Relaxed structures: Fm-3m HfN(100) on P213 PtAl(100)

5 cells of HfN(100) on 2 of PtAl(100), with [031] along [011]; the film is strained by −3.5% and −3.5% in the plane and +1.2% along its normal. The learned potential PET-MAD placed the film on the substrate, for up to three pairs of terminations. DFT then relaxed up to 6 Å on each side of the interface, with the rest of the substrate held and the rest of the film rigid, and the same atoms of each slab alone.

The interface (20 Al, 30 Hf, 30 N and 20 Pt atoms), relaxed in r2SCAN+rVV10:
100
Lattice="4.8691 4.8691 0 -4.8691 4.8691 0 0 0 38.4" pbc="T T F"
Al -0.487 1.974 6.858
Pt 1.983 2.855 6.908
Al -0.487 6.844 6.858
Pt 1.983 7.724 6.908
Al -2.854 5.322 7.593
Al 2.015 5.322 7.593
Pt -0.416 4.41 7.684
Pt -0.416 9.28 7.684
Al -1.951 2.905 9.219
Al -1.951 7.774 9.219
Pt 0.466 1.947 9.28
Pt 0.466 6.816 9.28
Al 0.457 4.391 10.118
Pt -1.982 5.33 10.131
Pt 2.888 5.33 10.131
Al 0.457 9.261 10.118
Al -0.458 1.976 11.646
Pt -2.897 2.897 11.641
Pt 1.972 2.897 11.641
Al -0.458 6.846 11.646
Pt -0.476 4.411 12.54
Pt 4.404 4.405 12.539
Al 1.964 5.333 12.521
Al -2.903 5.344 12.551
Pt 0.48 6.865 14.041
Pt 0.451 2 14.082
Al -1.986 2.929 14.098
Al 2.883 2.924 14.091
Al -4.378 4.408 14.94
Pt 2.898 5.396 14.925
Al 0.454 4.434 14.977
Pt -1.96 5.334 14.983
Pt 1.908 2.968 16.508
Al -0.486 6.893 16.459
Al -0.477 2.026 16.626
Pt -2.892 2.945 16.754
Pt 4.283 4.396 17.306
Al -3.023 5.418 17.298
Al 1.977 5.42 17.287
Pt -0.44 4.552 17.448
Hf 0.229 6.973 19.396
Hf -1.742 3.09 19.535
Hf 1.173 4.001 19.774
Hf 4.171 4.99 19.863
N 2.157 5.994 20.006
N 0.211 2.091 20.107
N -3.631 3.967 20.142
Hf -2.615 5.971 20.074
N -1.678 7.889 20.148
N -0.707 5.026 20.219
N 1.223 4.023 22.225
N 4.129 5.004 22.228
Hf 0.214 2.091 22.314
N -1.714 3.044 22.279
Hf -3.654 3.991 22.322
N -2.692 5.966 22.278
Hf 2.169 5.982 22.273
N 0.239 6.939 22.332
Hf -1.692 7.923 22.331
Hf -0.72 4.993 22.351
Hf -1.712 3.047 24.604
Hf 1.209 4.03 24.588
Hf 4.127 4.999 24.583
Hf -2.687 5.971 24.579
N 2.181 5.974 24.641
Hf 0.241 6.945 24.61
N 0.233 2.076 24.66
N -3.658 4.02 24.671
N -0.736 5.001 24.682
N -1.71 7.921 24.673
Hf 0.236 2.078 26.927
N -1.712 3.051 26.927
Hf -3.659 4.025 26.927
N 1.21 4.025 26.927
Hf -0.738 4.999 26.927
N 4.131 4.999 26.927
N -2.686 5.973 26.927
Hf 2.184 5.973 26.927
N 0.236 6.947 26.927
Hf -1.712 7.921 26.927
N 0.235 2.079 29.212
Hf -1.713 3.052 29.208
N -3.661 4.027 29.212
Hf 1.209 4.025 29.208
N -0.739 5.001 29.212
Hf 4.13 4.999 29.208
Hf -2.686 5.973 29.208
N 2.182 5.975 29.212
Hf 0.235 6.947 29.208
N -1.713 7.922 29.212
Hf 0.236 2.08 31.39
Hf -3.659 4.028 31.39
Hf -0.738 5.002 31.39
Hf 2.183 5.976 31.39
Hf -1.712 7.923 31.39
N -1.712 3.055 31.632
N 1.209 4.029 31.632
N 4.13 5.003 31.632
N -2.686 5.976 31.632
N 0.235 6.95 31.632

The strained slab of Fm-3m HfN(100) alone (30 Hf and 30 N atoms), relaxed in r2SCAN+rVV10:
60
Lattice="4.8691 4.8691 0 -4.8691 4.8691 0 0 0 25.6" pbc="T T F"
N 0.233 2.102 6.978
N -3.662 4.05 6.978
N -0.74 5.024 6.978
N 2.181 5.997 6.978
N -1.714 7.945 6.978
Hf -1.714 3.076 7.177
Hf 1.207 4.05 7.177
Hf 4.129 5.024 7.177
Hf -2.688 5.997 7.177
Hf 0.234 6.971 7.177
N -1.714 3.076 9.348
N 1.207 4.05 9.348
N 4.129 5.024 9.348
N -2.688 5.998 9.348
N 0.233 6.971 9.348
Hf 0.233 2.102 9.368
Hf -3.662 4.05 9.368
Hf -0.741 5.024 9.368
Hf 2.181 5.998 9.368
Hf -1.714 7.945 9.368
Hf -1.715 3.076 11.636
Hf 1.207 4.05 11.636
Hf 4.128 5.024 11.636
Hf -2.688 5.998 11.636
Hf 0.233 6.972 11.636
N 0.233 2.103 11.659
N -3.662 4.05 11.659
N -0.741 5.024 11.659
N 2.181 5.998 11.659
N -1.715 7.946 11.659
Hf 0.233 2.103 13.938
N -1.715 3.077 13.938
Hf -3.662 4.05 13.938
N 1.207 4.05 13.938
Hf -0.741 5.024 13.938
N 4.128 5.024 13.938
N -2.689 5.998 13.938
Hf 2.18 5.998 13.938
N 0.233 6.972 13.938
Hf -1.715 7.946 13.938
N 0.232 2.105 16.223
Hf -1.716 3.077 16.219
N -3.664 4.052 16.223
Hf 1.206 4.051 16.219
N -0.742 5.026 16.223
Hf 4.127 5.024 16.219
Hf -2.69 5.998 16.219
N 2.179 6 16.223
Hf 0.232 6.972 16.219
N -1.716 7.948 16.223
Hf 0.233 2.106 18.401
Hf -3.663 4.053 18.401
Hf -0.741 5.027 18.401
Hf 2.18 6.001 18.401
Hf -1.715 7.949 18.401
N -1.716 3.08 18.642
N 1.206 4.054 18.642
N 4.127 5.028 18.642
N -2.689 6.002 18.642
N 0.232 6.975 18.642
